Relaxed crystal structures

CeCu2Ge2 (I4/mmm), relaxed in PBE:
{"group": "I4/mmm", "cell": {"a": 4.164, "c": 10.212}, "sites": [["Ce", "2a", 0, 0, 0], ["Cu", "4d", 0, 0.5, 0.25], ["Ge", "4e", 0, 0, 0.3774]]}
